Relaxed structures: Au(111) on TiC(001) (rock salt structure)

The metal film is strained to fit the substrate, and the learned potential PET-MAD placed it. DFT then relaxed the substrate's upper half and the film's two nearest planes, with the rest of the film rigid.

The substrate's slab alone (44 C and 44 Ti atoms), relaxed in r2SCAN+rVV10:
88
Lattice="3.0553 9.1659 0 -9.1659 6.1106 0 0 0 27.0944" pbc="T T F"
C -1.527 1.527 5.5
C -4.583 4.582 5.5
C -1.527 4.582 5.5
C 1.528 4.582 5.5
C -7.638 7.637 5.5
C -4.583 7.637 5.5
C -1.527 7.637 5.5
C 1.528 7.637 5.5
C -4.583 10.693 5.5
C -1.527 10.693 5.5
C -4.583 13.748 5.5
Ti 0 0 5.599
Ti -3.055 3.055 5.599
Ti 0 3.055 5.599
Ti -6.11 6.11 5.599
Ti -3.055 6.11 5.599
Ti 0 6.11 5.599
Ti -6.11 9.166 5.599
Ti -3.055 9.166 5.599
Ti 0 9.166 5.599
Ti -6.11 12.221 5.599
Ti -3.055 12.221 5.599
C 0 0 7.687
Ti -1.528 1.528 7.687
C -3.055 3.055 7.687
C 0 3.055 7.687
Ti -4.583 4.583 7.687
Ti -1.528 4.583 7.687
Ti 1.528 4.583 7.687
C -6.111 6.111 7.687
C -3.055 6.111 7.687
C 0 6.111 7.687
Ti -7.638 7.638 7.687
Ti -4.583 7.638 7.687
Ti -1.528 7.638 7.687
Ti 1.528 7.638 7.687
C -6.111 9.166 7.687
C -3.055 9.166 7.687
C 0 9.166 7.687
Ti -4.583 10.694 7.687
Ti -1.528 10.694 7.687
C -6.111 12.221 7.687
C -3.055 12.221 7.687
Ti -4.583 13.749 7.687
Ti 0 0 9.823
C -1.528 1.528 9.841
Ti -3.055 3.055 9.823
Ti 0 3.055 9.823
C -4.583 4.583 9.841
C -1.528 4.583 9.841
C 1.528 4.583 9.841
Ti -6.111 6.111 9.823
Ti -3.055 6.111 9.823
Ti 0 6.111 9.823
C -7.638 7.638 9.841
C -4.583 7.638 9.841
C -1.528 7.638 9.841
C 1.528 7.638 9.841
Ti -6.111 9.166 9.823
Ti -3.055 9.166 9.823
Ti 0 9.166 9.823
C -4.583 10.694 9.841
C -1.528 10.694 9.841
Ti -6.111 12.221 9.823
Ti -3.055 12.221 9.823
C -4.583 13.749 9.841
Ti -1.528 1.528 11.922
Ti -4.583 4.583 11.922
Ti -1.528 4.583 11.922
Ti 1.528 4.583 11.922
Ti -7.638 7.638 11.922
Ti -4.583 7.638 11.922
Ti -1.528 7.638 11.922
Ti 1.528 7.638 11.922
Ti -4.583 10.694 11.922
Ti -1.528 10.694 11.922
Ti -4.583 13.749 11.922
C 0 0.001 12.025
C -3.055 3.056 12.025
C 0 3.056 12.025
C -6.111 6.112 12.025
C -3.055 6.112 12.025
C 0 6.112 12.025
C -6.111 9.167 12.025
C -3.055 9.167 12.025
C 0 9.167 12.025
C -6.111 12.222 12.025
C -3.055 12.222 12.025

The strained film alone (56 Au atoms), relaxed in r2SCAN+rVV10:
56
Lattice="3.0553 9.1659 0 -9.1659 6.1106 0 0 0 27.0944" pbc="T T F"
Au -2.14 2.346 14.357
Au -4.977 3.437 14.357
Au 0.042 4.092 14.357
Au -2.795 5.183 14.357
Au -5.632 6.274 14.357
Au -0.612 6.929 14.357
Au -8.469 7.366 14.357
Au -3.45 8.02 14.357
Au 1.57 8.675 14.357
Au -6.287 9.111 14.357
Au -1.267 9.766 14.357
Au -4.104 10.857 14.357
Au -6.941 11.948 14.357
Au -4.759 13.694 14.357
Au -0.989 1.106 16.735
Au -1.644 3.943 16.735
Au -4.481 5.034 16.735
Au 0.538 5.689 16.735
Au -7.318 6.125 16.735
Au -2.299 6.78 16.735
Au -5.136 7.871 16.735
Au -0.116 8.526 16.735
Au -7.973 8.962 16.735
Au -2.953 9.617 16.735
Au -5.79 10.708 16.735
Au -0.771 11.363 16.735
Au -3.608 12.454 16.735
Au -6.445 13.545 16.735
Au -0.488 2.694 19.062
Au -3.325 3.786 19.062
Au -6.162 4.877 19.062
Au -1.142 5.531 19.062
Au -3.979 6.623 19.062
Au 1.04 7.277 19.062
Au -6.816 7.714 19.062
Au -1.797 8.369 19.062
Au -4.634 9.46 19.062
Au 0.385 10.114 19.062
Au -7.471 10.551 19.062
Au -2.452 11.206 19.062
Au -5.289 12.297 19.062
Au -5.943 15.134 19.062
Au -2.161 2.476 21.429
Au -4.998 3.567 21.429
Au 0.022 4.222 21.429
Au -2.815 5.313 21.429
Au -5.652 6.404 21.429
Au -0.633 7.059 21.429
Au -8.49 7.496 21.429
Au -3.47 8.15 21.429
Au 1.549 8.805 21.429
Au -6.307 9.241 21.429
Au -1.288 9.896 21.429
Au -4.125 10.987 21.429
Au -6.962 12.079 21.429
Au -4.779 13.824 21.429
